Relaxed point defects in NbO (Pm-3m)

Each is one defect in a periodic cell, named by the atoms that it adds and removes. Nearby atoms may have rearranged, and its site needn't be the most stable one. Unless it was free, the lattice is the bulk crystal's, which may come from another functional.

One interstitial He atom (HeNb6O6), relaxed in r2SCAN with the lattice free:
13
Lattice="4.2334 4.2334 0 0 4.2334 4.2333 4.2334 -4.2334 0" pbc="T T T"
O 4.236 -2.249 0.009
O 2.075 -0.088 0.009
He 4.236 -0.088 0.009
O 6.396 -0.088 0.009
Nb 2.119 2.029 0.008
Nb 6.352 2.029 0.008
O 4.236 2.072 0.009
Nb 4.236 2.029 2.126
Nb 2.119 4.145 2.126
O 4.236 4.145 2.081
Nb 6.352 4.145 2.126
Nb 4.236 6.262 2.126
O 4.236 -0.088 2.169
